Relaxed structures: Fd-3m PrMg2(111) on P63/mmc Ru(0001)

3 cells of PrMg2(111) on 16 of Ru(0001), with [11-2] along [11-20]; the film is strained by +1.5% and +1.5% in the plane and −1.2% along its normal. The learned potential PET-MAD placed the film on the substrate, for up to three pairs of terminations. DFT then relaxed up to 6 Å on each side of the interface, with the rest of the substrate held and the rest of the film rigid, and the same atoms of each slab alone.

The interface (36 Mg, 18 Pr and 96 Ru atoms), relaxed in r2SCAN+rVV10:
150
Lattice="10.7966 0 0 -5.3983 9.3502 0 0 0 40.32" pbc="T T F"
Ru 0.001 1.557 7.444
Ru 2.7 1.557 7.444
Ru 5.399 1.557 7.444
Ru 8.098 1.557 7.444
Ru -1.349 3.895 7.444
Ru 1.35 3.895 7.444
Ru 4.05 3.895 7.444
Ru 6.749 3.895 7.444
Ru -2.698 6.232 7.444
Ru 0.001 6.232 7.444
Ru 2.7 6.232 7.444
Ru 5.399 6.232 7.444
Ru -4.048 8.57 7.444
Ru -1.349 8.57 7.444
Ru 1.35 8.57 7.444
Ru 4.05 8.57 7.444
Ru 1.35 0.779 9.496
Ru 4.049 0.779 9.496
Ru 6.748 0.779 9.496
Ru 9.447 0.779 9.496
Ru 0 3.117 9.496
Ru 2.699 3.117 9.496
Ru 5.398 3.117 9.496
Ru 8.098 3.117 9.496
Ru -1.349 5.455 9.496
Ru 1.35 5.455 9.496
Ru 4.049 5.455 9.496
Ru 6.748 5.455 9.496
Ru -2.699 7.792 9.496
Ru 0 7.792 9.496
Ru 2.699 7.792 9.496
Ru 5.399 7.792 9.496
Ru -0.001 1.557 11.648
Ru 2.698 1.557 11.648
Ru 5.398 1.557 11.648
Ru 8.097 1.557 11.648
Ru -1.35 3.895 11.648
Ru 1.349 3.895 11.648
Ru 4.048 3.895 11.648
Ru 6.747 3.895 11.648
Ru -2.7 6.232 11.648
Ru -0.001 6.232 11.648
Ru 2.698 6.232 11.648
Ru 5.398 6.232 11.648
Ru -4.049 8.57 11.648
Ru -1.35 8.57 11.648
Ru 1.349 8.57 11.648
Ru 4.048 8.57 11.648
Ru 1.336 0.783 13.796
Ru 4.041 0.779 13.803
Ru 6.737 0.789 13.798
Ru 9.439 0.793 13.793
Ru -0.015 3.115 13.791
Ru 2.675 3.111 13.773
Ru 5.4 3.11 13.767
Ru 8.094 3.118 13.792
Ru -1.359 5.456 13.796
Ru 1.324 5.453 13.768
Ru 4.037 5.459 13.766
Ru 6.755 5.452 13.772
Ru -2.707 7.798 13.804
Ru -0.016 7.798 13.807
Ru 2.688 7.815 13.772
Ru 5.391 7.812 13.767
Ru 4.045 3.86 15.821
Ru 2.662 6.255 15.82
Ru 5.425 6.251 15.82
Ru 2.685 1.547 15.922
Ru -0.005 1.566 15.931
Ru 5.4 1.559 15.917
Ru 8.097 1.555 15.934
Ru -1.357 3.892 15.932
Ru 1.346 3.897 15.877
Ru 6.745 3.902 15.879
Ru -2.69 6.232 15.922
Ru -0.01 6.228 15.919
Ru -4.055 8.575 15.92
Ru 1.343 8.584 15.917
Ru 4.042 8.573 15.877
Ru -1.356 8.574 15.971
Ru 4.04 5.455 17.773
Ru 9.432 0.686 18.009
Ru 1.337 0.785 18.048
Ru 6.746 0.782 18.045
Ru 4.047 0.876 18.026
Ru 2.692 3.139 17.95
Ru 0.079 3.165 18.006
Ru 5.361 3.178 17.96
Ru 8.015 3.167 17.998
Ru -1.36 5.449 18.048
Ru 6.721 5.45 17.956
Ru 1.406 5.456 17.959
Ru 0.063 7.747 18.022
Ru 5.357 7.739 17.954
Ru -2.785 7.75 18.028
Ru 2.71 7.786 17.956
Pr -1.352 2.349 20.304
Pr 4.041 5.457 20.319
Pr -1.346 8.569 20.31
Mg 5.911 2.217 20.365
Mg 0.31 5.457 20.367
Mg -4.888 8.676 20.364
Pr 2.277 2.368 20.672
Pr 7.585 5.453 20.682
Pr 2.264 8.521 20.678
Mg 10.364 0.737 23.1
Mg 4.973 0.806 23.114
Mg 7.6 2.324 23.103
Mg 4.97 3.849 23.068
Mg -0.437 3.926 23.108
Mg 2.198 5.446 23.072
Mg -0.436 6.962 23.111
Mg 4.966 7.047 23.075
Mg -3.197 8.569 23.108
Pr 2.252 2.341 24.815
Pr 7.637 5.452 24.84
Pr 2.253 8.56 24.837
Mg 9.438 2.324 25.554
Mg 4.04 5.441 25.554
Mg -1.359 8.558 25.554
Pr 5.842 2.318 26.195
Pr 0.444 5.434 26.195
Pr 5.842 8.551 26.195
Mg 3.143 0.761 28.037
Mg 8.54 0.76 28.028
Mg 0.439 2.317 28.033
Mg 3.141 3.877 28.028
Mg 8.541 3.878 28.037
Mg 5.838 5.434 28.033
Mg -2.257 6.993 28.028
Mg 3.143 6.994 28.037
Mg 0.439 8.551 28.033
Pr 5.834 2.322 29.954
Pr 0.436 5.439 29.954
Pr 5.834 8.556 29.954
Mg 2.239 2.32 30.499
Mg 7.638 5.437 30.499
Mg 2.239 8.553 30.499
Pr 9.432 2.314 31.162
Pr 4.034 5.431 31.162
Pr -1.364 8.547 31.162
Mg 6.733 0.75 32.935
Mg 1.345 0.764 32.933
Mg 4.028 2.32 32.936
Mg 1.334 3.866 32.935
Mg 6.744 3.881 32.933
Mg -1.37 5.436 32.936
Mg 1.345 6.998 32.933
Mg 6.733 6.983 32.935
Mg 4.028 8.553 32.936

The strained slab of Fd-3m PrMg2(111) alone (36 Mg and 18 Pr atoms), relaxed in r2SCAN+rVV10:
54
Lattice="10.7966 0 0 -5.3983 9.3502 0 0 0 25.92" pbc="T T F"
Pr -1.336 2.338 6.584
Pr 4.066 5.458 6.585
Pr -1.336 8.575 6.585
Mg 5.847 2.312 6.896
Mg 0.449 5.428 6.895
Mg 5.847 8.545 6.896
Pr 2.256 2.326 7.688
Pr -3.14 5.445 7.688
Pr 2.258 8.562 7.688
Mg -0.434 0.768 9.476
Mg 4.962 0.778 9.472
Mg 7.652 2.333 9.475
Mg -0.436 3.894 9.472
Mg 4.965 3.884 9.475
Mg 2.253 5.45 9.474
Mg -0.434 7.001 9.475
Mg 4.962 7.011 9.472
Mg -3.145 8.567 9.475
Pr -3.134 5.454 11.349
Pr 2.265 8.572 11.349
Pr 2.265 2.337 11.351
Mg -1.339 2.33 11.976
Mg 4.059 5.447 11.976
Mg -1.339 8.563 11.976
Pr 5.862 2.323 12.617
Pr 0.464 5.44 12.617
Pr -4.935 8.557 12.617
Mg 8.559 0.766 14.45
Mg 3.161 3.882 14.45
Mg -2.237 6.999 14.45
Mg 3.163 0.767 14.458
Mg 0.459 2.323 14.454
Mg -2.236 3.883 14.458
Mg 5.858 5.439 14.454
Mg 3.163 7 14.458
Mg 0.459 8.556 14.454
Pr 5.854 2.328 16.376
Pr 0.456 5.444 16.376
Pr -4.942 8.561 16.376
Mg 2.259 2.325 16.92
Mg -3.139 5.442 16.92
Mg 2.259 8.559 16.92
Pr 9.452 2.32 17.584
Pr 4.054 5.436 17.584
Pr -1.344 8.553 17.584
Mg 1.365 0.77 19.355
Mg 6.753 0.755 19.357
Mg 4.048 2.325 19.358
Mg 1.354 3.872 19.357
Mg 6.764 3.887 19.355
Mg -1.35 5.442 19.358
Mg 1.365 7.003 19.355
Mg 6.753 6.989 19.357
Mg 4.048 8.559 19.358

The interface (36 Mg, 18 Pr and 96 Ru atoms), relaxed in r2SCAN+rVV10:
150
Lattice="10.7966 0 0 -5.3983 9.3502 0 0 0 38.4" pbc="T T F"
Ru 0.001 1.557 6.543
Ru 2.7 1.557 6.543
Ru 5.399 1.557 6.543
Ru 8.098 1.557 6.543
Ru -1.349 3.895 6.543
Ru 1.35 3.895 6.543
Ru 4.05 3.895 6.543
Ru 6.749 3.895 6.543
Ru -2.698 6.232 6.543
Ru 0.001 6.232 6.543
Ru 2.7 6.232 6.543
Ru 5.399 6.232 6.543
Ru -4.048 8.57 6.543
Ru -1.349 8.57 6.543
Ru 1.35 8.57 6.543
Ru 4.05 8.57 6.543
Ru 1.35 0.779 8.595
Ru 4.049 0.779 8.595
Ru 6.748 0.779 8.595
Ru 9.447 0.779 8.595
Ru 0 3.117 8.595
Ru 2.699 3.117 8.595
Ru 5.398 3.117 8.595
Ru 8.098 3.117 8.595
Ru -1.349 5.455 8.595
Ru 1.35 5.455 8.595
Ru 4.049 5.455 8.595
Ru 6.748 5.455 8.595
Ru -2.699 7.792 8.595
Ru 0 7.792 8.595
Ru 2.699 7.792 8.595
Ru 5.399 7.792 8.595
Ru -0.001 1.557 10.747
Ru 2.698 1.557 10.747
Ru 5.398 1.557 10.747
Ru 8.097 1.557 10.747
Ru -1.35 3.895 10.747
Ru 1.349 3.895 10.747
Ru 4.048 3.895 10.747
Ru 6.747 3.895 10.747
Ru -2.7 6.232 10.747
Ru -0.001 6.232 10.747
Ru 2.698 6.232 10.747
Ru 5.398 6.232 10.747
Ru -4.049 8.57 10.747
Ru -1.35 8.57 10.747
Ru 1.349 8.57 10.747
Ru 4.048 8.57 10.747
Ru 1.338 0.786 12.899
Ru 4.034 0.785 12.891
Ru 6.738 0.784 12.883
Ru 9.442 0.785 12.88
Ru -0.007 3.118 12.89
Ru 2.688 3.118 12.881
Ru 5.382 3.123 12.882
Ru 8.089 3.116 12.878
Ru -1.36 5.46 12.884
Ru 1.339 5.458 12.883
Ru 4.038 5.458 12.884
Ru 6.742 5.464 12.877
Ru -2.711 7.8 12.884
Ru -0.01 7.796 12.886
Ru 2.691 7.799 12.888
Ru 5.389 7.801 12.889
Ru 8.105 1.544 14.987
Ru -0.018 1.559 15.032
Ru 2.696 1.573 15.033
Ru 5.405 1.565 14.997
Ru -1.366 3.901 14.996
Ru 1.36 3.892 15.009
Ru 4.025 3.892 14.991
Ru 6.745 3.902 14.984
Ru -0.004 6.224 14.992
Ru 2.705 6.246 14.99
Ru 5.398 6.221 14.996
Ru -2.696 6.251 14.991
Ru -4.046 8.564 15.023
Ru -1.366 8.566 15.01
Ru 1.33 8.575 14.995
Ru 4.046 8.594 15.01
Ru 4.125 0.779 17.046
Ru 8.036 3.042 17.024
Ru -0.025 3.208 17.046
Ru 5.366 3.204 17.031
Ru 1.436 5.457 17.032
Ru 6.825 5.466 17.036
Ru 5.338 7.721 17.037
Ru 2.673 7.889 17.043
Ru 1.337 0.771 17.082
Ru 6.765 0.769 17.093
Ru 2.662 3.092 17.146
Ru 4.024 5.421 17.089
Ru -1.377 5.464 17.102
Ru -0.078 7.71 17.051
Ru -2.714 7.843 17.149
Ru 9.477 0.79 17.152
Mg 3.014 0.796 19.347
Mg 5.942 2.235 19.335
Mg -2.251 3.963 19.344
Mg 5.705 5.32 19.335
Mg 0.34 5.469 19.334
Mg 3.126 6.837 19.339
Mg 0.607 8.603 19.339
Mg -4.944 8.659 19.349
Mg 0.454 2.215 19.355
Pr -2.275 7.017 20.314
Pr 8.552 0.743 20.617
Pr 3.105 3.84 20.582
Mg 4.931 0.75 21.696
Mg -0.457 3.87 21.709
Mg 4.95 6.99 21.695
Pr 1.346 0.736 22.395
Pr 6.74 3.879 22.388
Pr 1.331 6.978 22.383
Mg 6.739 0.753 24.134
Mg 4.044 2.313 24.139
Mg 9.44 2.312 24.13
Mg 1.34 3.869 24.134
Mg -1.355 5.43 24.139
Mg 4.042 5.429 24.13
Mg 6.739 6.986 24.134
Mg -1.356 8.546 24.13
Mg 4.044 8.547 24.139
Pr 1.342 0.753 25.966
Pr 6.74 3.869 25.966
Pr 1.342 6.986 25.966
Mg 8.539 0.76 26.613
Mg 3.141 3.876 26.613
Mg -2.257 6.993 26.613
Pr 4.943 0.753 27.253
Pr -0.455 3.87 27.253
Pr 4.943 6.987 27.253
Mg 10.342 0.752 29.107
Mg 2.244 2.309 29.106
Mg 7.638 2.315 29.112
Mg 4.944 3.869 29.107
Mg 2.24 5.431 29.112
Mg 7.642 5.425 29.106
Mg -0.455 6.986 29.107
Mg -3.158 8.548 29.112
Mg 2.244 8.542 29.106
Pr 4.945 0.756 30.905
Pr -0.454 3.873 30.905
Pr 4.945 6.989 30.905
Mg 1.339 0.754 31.707
Mg 6.738 3.871 31.707
Mg 1.339 6.987 31.707
Pr 8.539 0.746 32.029
Pr 3.141 3.863 32.029
Pr -2.258 6.98 32.029

The strained slab of Fd-3m PrMg2(111) alone (36 Mg and 18 Pr atoms), relaxed in r2SCAN+rVV10:
54
Lattice="10.7966 0 0 -5.3983 9.3502 0 0 0 25.92" pbc="T T F"
Mg 5.833 2.299 6.542
Mg 0.436 5.415 6.542
Mg 5.834 8.533 6.542
Mg 3.148 0.746 6.552
Mg 0.433 2.312 6.553
Mg 8.547 3.86 6.552
Mg 5.831 5.429 6.553
Mg 3.148 6.98 6.553
Mg 0.431 8.545 6.552
Pr 8.536 0.748 8.412
Pr 3.138 3.864 8.412
Pr -2.26 6.98 8.412
Mg 4.945 0.756 8.99
Mg -0.453 3.872 8.99
Mg 4.945 6.989 8.991
Pr 1.349 0.755 9.503
Pr 6.747 3.871 9.501
Pr 1.348 6.989 9.502
Mg 6.747 0.755 11.461
Mg 4.052 2.315 11.465
Mg 9.449 2.314 11.456
Mg 1.349 3.872 11.461
Mg -1.346 5.432 11.465
Mg 4.051 5.431 11.456
Mg 6.747 6.988 11.461
Mg -1.348 8.548 11.456
Mg 4.052 8.549 11.465
Pr 1.351 0.755 13.293
Pr 6.749 3.872 13.293
Pr 1.351 6.988 13.293
Mg 8.548 0.762 13.939
Mg 3.15 3.879 13.939
Mg -2.249 6.995 13.939
Pr 4.952 0.755 14.58
Pr -0.446 3.872 14.58
Pr 4.952 6.989 14.58
Mg 10.351 0.754 16.434
Mg 2.252 2.311 16.433
Mg 7.647 2.317 16.439
Mg 4.952 3.871 16.434
Mg 2.249 5.434 16.439
Mg 7.651 5.428 16.433
Mg -0.446 6.988 16.434
Mg 2.252 8.544 16.433
Mg -3.15 8.55 16.439
Pr 4.953 0.758 18.231
Pr -0.445 3.875 18.231
Pr 4.953 6.992 18.231
Mg 1.348 0.756 19.034
Mg 6.746 3.873 19.034
Mg 1.348 6.99 19.034
Pr 8.547 0.749 19.355
Pr 3.149 3.865 19.355
Pr -2.249 6.982 19.355
